Relaxed surfaces of YCa7Cu6O12Cl4 (Amm2)

Miller indices refer to the conventional cell with roughly a = 5.4 Å, b = 5.4 Å, c = 27.3 Å. A slab's termination, or an adsorbate's site, needn't be the most stable one. Unless it was free, the lattice is the bulk crystal's, which may come from another functional.

A (122) slab (35 Ca, 20 Cl, 30 Cu, 60 O and 5 Y atoms, net moment 2.1 μB), relaxed in r2SCAN+rVV10 with the first 56 atoms held:
150
Lattice="12.1826 0 0 -1.2183 13.8272 0 0 0 27.4221" pbc="T T F"
Ca 2.437 5.258 11.533
Ca 4.873 12.77 11.64
Cl 8.528 6.415 11.74
Cu 0 0.446 11.909
O 4.266 3.638 11.863
O 10.356 3.638 11.859
O 0.62 11.144 11.934
O 6.733 11.137 11.978
Cl 2.437 8.382 12.092
Ca 6.091 2.002 12.188
Ca 8.528 9.422 12.278
Cu 0 3.449 12.447
O 1.839 0.298 12.466
O 7.953 0.29 12.512
Cu 2.437 11.089 12.577
Ca 6.091 5.028 12.729
Y 8.528 12.546 12.838
Cl 0 6.203 12.94
Cu 3.655 0.231 13.108
O 1.827 3.423 13.063
O 7.916 3.423 13.06
O 4.253 10.918 13.198
O 10.322 10.926 13.155
Cl 6.091 8.168 13.292
Ca 9.746 1.828 13.394
Ca 0 9.289 13.492
Cu 3.655 3.232 13.646
O 5.471 0.071 13.734
O 11.539 0.079 13.688
Cu 6.091 10.874 13.776
Ca 9.746 4.829 13.931
Ca 0 12.341 14.039
Cl 3.655 5.985 14.138
Cu 7.31 0.016 14.308
O 5.483 3.209 14.258
O 11.576 3.208 14.261
O 7.93 10.715 14.333
O 1.86 10.707 14.376
Cl 9.746 7.952 14.491
Ca 1.218 1.573 14.586
Ca 3.655 8.993 14.677
Cu 7.31 3.02 14.845
O 1.862 13.688 14.91
O 7.93 13.696 14.865
Cu 9.746 10.66 14.975
Ca 1.218 4.598 15.128
Y 3.655 12.116 15.236
Cl 7.31 5.774 15.338
O 3.043 2.994 15.458
O 9.136 2.993 15.462
Cu 9.746 13.629 15.507
O -0.62 10.489 15.597
O 5.449 10.496 15.554
Cl 1.218 7.739 15.69
Ca 4.873 1.399 15.793
Ca 7.31 8.86 15.891
Cu 11.318 4.486 7.57
Cl 10.12 6.277 7.626
O 6.046 0.96 7.745
O 0.1 2.969 7.927
Cu 1.582 1.77 8.17
Ca 3.94 6.018 8.307
Y 6.306 13.362 8.315
O 5.767 4.699 8.384
Cl 3.831 8.873 8.443
O 8.135 11.87 8.431
O 1.892 11.656 8.639
Ca 7.225 2.706 8.67
O 9.117 0.991 8.941
Cu 1.414 3.995 8.852
Ca 9.648 10.235 8.873
O 3.021 0.978 8.983
Cu 3.638 11.665 9.04
Cl 1.196 6.807 9.189
Cu 4.923 0.834 9.327
Ca 7.498 5.737 9.308
Ca 9.711 13.236 9.386
O 9.143 4.083 9.506
O 3.107 4.39 9.538
Cl 7.468 8.689 9.537
O -0.766 11.56 9.541
O 5.466 11.723 9.539
Ca 10.922 2.455 9.808
Ca 1.344 9.851 9.821
Cu 4.932 3.997 10.024
O 0.523 0.74 10.102
Cu 7.309 11.425 10.136
Y 1.086 13.015 10.144
O 6.711 0.776 10.181
Ca 10.977 5.531 10.43
O 6.704 3.831 10.715
O 0.534 3.943 10.68
Cl 4.984 6.711 10.733
Cu 8.532 0.74 10.759
Cl 10.937 8.539 10.768
O 3.128 11.208 10.846
O 9.089 11.303 10.881
Ca 2.502 2.198 10.996
Ca 4.895 9.668 11.025
O 4.224 0.485 11.251
Cu 8.537 3.651 11.255
O 10.329 0.498 11.377
Cu 10.97 11.275 11.371
O 5.412 13.485 15.995
Cu 10.958 2.855 16.068
Cu 1.204 10.401 16.166
O -0.616 13.521 16.162
Ca 4.843 4.434 16.42
O 0.631 2.869 16.547
Ca 7.255 11.93 16.463
O 6.634 2.861 16.595
Cl 11.011 5.657 16.63
O 3.076 10.294 16.642
Cl 4.813 7.462 16.685
O 9.128 10.258 16.693
Cu 1.227 13.348 16.732
Ca 10.863 8.635 17.014
Ca 8.532 1.183 17.22
O 9.123 13.273 17.225
Cu 2.394 2.647 17.257
Cu 4.842 10.156 17.428
O 3.121 13.152 17.388
Ca 8.465 4.184 17.647
Cl 2.394 5.377 17.716
O 4.236 2.36 17.843
O 10.485 2.683 17.9
O 6.688 9.791 17.937
O 0.669 9.96 17.957
Y 11.034 11.651 17.978
Cu 4.901 13.147 18.026
Ca 2.308 8.222 18.145
Ca 12.039 0.884 18.218
Cl 8.502 7.229 18.211
Cu 6.044 2.447 18.399
O 6.689 13.061 18.407
Ca 0.123 3.974 18.53
O 0.691 12.947 18.521
Cu 8.459 9.936 18.556
Ca 2.423 11.299 18.636
O 7.732 2.508 18.892
O 1.543 2.254 18.96
Cl 5.807 5.308 19.031
O 3.971 9.44 19.034
O 10.26 9.843 19.024
Cu 8.418 12.875 19.021
Ca 5.833 8.108 19.126
Ca 3.245 0.9 19.192
O 10.137 12.906 19.515
Cu 11.316 8.609 19.809
Cl 0.511 7.037 20.111
